Relaxed crystal structures

CaIn2 (Imma), relaxed in r2SCAN:
{"group": "Imma", "cell": {"a": 4.971, "b": 7.729, "c": 8.531}, "sites": [["Ca", "4e", 0, 0.25, 0.0382], ["In", "8h", 0, 0.0516, 0.6624]]}

CsNa2 (Imma), relaxed in r2SCAN:
{"group": "Imma", "cell": {"a": 6.554, "b": 10.476, "c": 10.753}, "sites": [["Cs", "4e", 0, 0.25, 0.0618], ["Na", "8h", 0, 0.0743, 0.6631]]}

RbNa2 (Imma), relaxed in r2SCAN:
{"group": "Imma", "cell": {"a": 6.329, "b": 10.046, "c": 10.515}, "sites": [["Rb", "4e", 0, 0.25, 0.0609], ["Na", "8h", 0, 0.0698, 0.6629]]}

RbNa2 (Imma), relaxed in PBEsol:
{"group": "Imma", "cell": {"a": 6.138, "b": 9.781, "c": 10.429}, "sites": [["Rb", "4e", 0, 0.25, 0.0602], ["Na", "8h", 0, 0.0671, 0.6622]]}

KNa2 (Imma), relaxed in r2SCAN:
{"group": "Imma", "cell": {"a": 6.171, "b": 9.28, "c": 10.664}, "sites": [["K", "4e", 0, 0.25, 0.0503], ["Na", "8h", 0, 0.0561, 0.663]]}

FrNa2 (Imma), relaxed in r2SCAN:
{"group": "Imma", "cell": {"a": 6.584, "b": 10.596, "c": 10.748}, "sites": [["Fr", "4e", 0, 0.25, 0.0664], ["Na", "8h", 0, 0.0771, 0.6631]]}
